Relaxed point defects in CdZnSi2As4 (I-4)

Each is one defect in a periodic cell, named by the atoms that it adds and removes. Nearby atoms may have rearranged, and its site needn't be the most stable one. Unless it was free, the lattice is the bulk crystal's, which may come from another functional.

One Zn vacancy (As24Cd6Si12Zn5, charge -1, atomic moments summing to 0.5 μB), loosely relaxed in r2SCAN:
47
Lattice="2.8772 -8.6315 -5.4826 2.8772 8.6315 -5.4826 8.6315 -2.8772 5.4826" pbc="T T T"
Zn 5.758 -2.89 -8.239
As 4.526 1.32 -7.112
As 4.397 -4.469 -6.882
As 7.135 -1.292 -6.928
Cd 2.98 2.796 -5.591
Cd 8.632 -2.883 -5.49
Si 5.725 0.008 -5.519
Cd 2.925 -8.538 -5.37
Si 5.757 -5.802 -5.445
Cd 2.826 -2.966 -5.388
Si 11.525 0.035 -5.419
As 7.055 -4.369 -4.058
As 12.792 -4.374 -4.056
As 4.47 -1.381 -4.075
As 10.218 -1.403 -4.058
As 7.049 1.377 -4.088
As 4.473 4.369 -4.09
As 4.446 -7.015 -3.906
Si 5.751 -8.623 -2.776
Zn 2.876 -0.006 -2.753
Zn 8.65 0.01 -2.757
Si 5.758 2.872 -2.764
Zn 8.611 -5.768 -2.72
Si 5.736 -2.893 -2.712
Si 11.52 -2.887 -2.684
Si 11.491 2.892 -2.732
As 4.081 -4.188 -1.631
As 10.013 -9.904 -1.404
As 7.237 -7.349 -1.401
As 9.998 -4.196 -1.392
As 7.281 -1.597 -1.442
As 1.483 -1.547 -1.395
As 4.265 1.584 -1.438
As 10.005 1.591 -1.406
As 7.266 4.156 -1.438
Cd 5.642 -5.68 -0.115
Si 2.912 -2.883 -0.03
Si 8.633 -2.878 0.018
Cd 5.774 -0.005 -0.009
Si 8.624 2.873 0.015
As 7.303 -4.26 1.388
As 4.186 -1.505 1.418
As 9.942 -1.478 1.403
As 7.345 1.497 1.442
As 9.944 -7.33 1.604
Zn 5.769 -2.859 2.748
Si 8.651 0.003 2.758
